Relaxed surfaces of LiPt2 (P-3m1)

Miller indices refer to the conventional cell with roughly a = 2.7 Å, c = 6.6 Å. A slab's termination, or an adsorbate's site, needn't be the most stable one. Unless it was free, the lattice is the bulk crystal's, which may come from another functional.

A (0001) slab (2 Li and 4 Pt atoms), relaxed in RPBE:
6
Lattice="2.7272 0 0 -1.3636 2.3619 0 0 0 25.5669" pbc="T T F"
Pt 1.364 0.787 7.131
Li 0 0 9.272
Pt 0 1.575 11.451
Pt 1.364 0.787 14.116
Li 0 0 16.294
Pt 0 1.575 18.436

A (0001) slab with H added as an adsorbate (1 H, 8 Li and 16 Pt atoms), relaxed in RPBE with the first 16 atoms held:
25
Lattice="5.4545 0 0 -2.7272 4.7237 0 0 0 25.5669" pbc="T T F"
Pt 1.364 0.787 5.881
Pt 4.091 0.787 5.881
Pt 0 3.149 5.881
Pt 2.727 3.149 5.881
Li 0 0 8.022
Li 2.727 0 8.022
Li -1.364 2.362 8.022
Li 1.364 2.362 8.022
Pt 0 1.575 10.201
Pt 2.727 1.575 10.201
Pt -1.364 3.936 10.201
Pt 1.364 3.936 10.201
Pt 1.364 0.787 12.866
Pt 4.091 0.787 12.866
Pt 0 3.149 12.866
Pt 2.727 3.149 12.866
Li 0 0 15.03
Li 2.728 0.013 15.007
Li 1.375 2.356 15.007
Li 4.08 2.356 15.006
Pt 0.001 1.614 17.212
Pt 2.728 1.575 17.168
Pt -1.329 3.918 17.212
Pt 1.331 3.918 17.212
H 0.001 0 18.08

A (0001) slab with H added as an adsorbate (1 H, 8 Li and 16 Pt atoms), relaxed in RPBE with the first 16 atoms held:
25
Lattice="5.4545 0 0 -2.7272 4.7237 0 0 0 25.5669" pbc="T T F"
Pt 1.364 0.787 5.881
Pt 4.091 0.787 5.881
Pt 0 3.149 5.881
Pt 2.727 3.149 5.881
Li 0 0 8.022
Li 2.727 0 8.022
Li -1.364 2.362 8.022
Li 1.364 2.362 8.022
Pt 0 1.575 10.201
Pt 2.727 1.575 10.201
Pt -1.364 3.936 10.201
Pt 1.364 3.936 10.201
Pt 1.364 0.787 12.866
Pt 4.091 0.787 12.866
Pt 0 3.149 12.866
Pt 2.727 3.149 12.866
Li -1.364 2.362 14.976
Li 1.364 2.37 15.025
Li 0.007 4.719 15.025
Li 2.72 4.719 15.025
Pt -0.033 1.594 17.213
Pt 2.761 1.594 17.213
Pt -1.364 3.898 17.213
Pt 1.364 3.936 17.18
H 1.364 0.787 18.078

A (0001) slab with H added as an adsorbate (1 H, 8 Li and 16 Pt atoms), relaxed in RPBE with the first 16 atoms held:
25
Lattice="5.4545 0 0 -2.7272 4.7237 0 0 0 25.5669" pbc="T T F"
Pt 1.364 0.787 5.881
Pt 4.091 0.787 5.881
Pt 0 3.149 5.881
Pt 2.727 3.149 5.881
Li 0 0 8.022
Li 2.727 0 8.022
Li -1.364 2.362 8.022
Li 1.364 2.362 8.022
Pt 0 1.575 10.201
Pt 2.727 1.575 10.201
Pt -1.364 3.936 10.201
Pt 1.364 3.936 10.201
Pt 1.364 0.787 12.866
Pt 4.091 0.787 12.866
Pt 0 3.149 12.866
Pt 2.727 3.149 12.866
Li 2.727 0 15.034
Li 1.421 2.395 14.99
Li 4.033 2.395 14.99
Li 2.727 4.657 14.99
Pt 2.727 1.575 17.183
Pt -1.364 3.936 17.183
Pt 1.364 3.936 17.183
Pt 0 1.575 17.317
H 0 1.575 18.859

A (0001) slab with O2H added as an adsorbate (1 H, 8 Li, 2 O and 16 Pt atoms), relaxed in RPBE with the first 16 atoms held:
27
Lattice="5.4545 0 0 -2.7272 4.7237 0 0 0 25.5669" pbc="T T F"
Pt 1.364 0.787 5.881
Pt 4.091 0.787 5.881
Pt 0 3.149 5.881
Pt 2.727 3.149 5.881
Li 0 0 8.022
Li 2.727 0 8.022
Li -1.364 2.362 8.022
Li 1.364 2.362 8.022
Pt 0 1.575 10.201
Pt 2.727 1.575 10.201
Pt -1.364 3.936 10.201
Pt 1.364 3.936 10.201
Pt 1.364 0.787 12.866
Pt 4.091 0.787 12.866
Pt 0 3.149 12.866
Pt 2.727 3.149 12.866
Li 1.376 2.366 15.028
Li 4.051 2.377 14.993
Li 0.012 4.709 15.01
Li 2.725 4.718 15.033
Pt -1.325 3.893 17.125
Pt 2.766 1.547 17.153
Pt 1.389 3.905 17.169
Pt 0.018 1.57 17.476
O 0.419 0.949 19.437
O -0.338 1.787 20.288
H 4.269 1.297 20.374
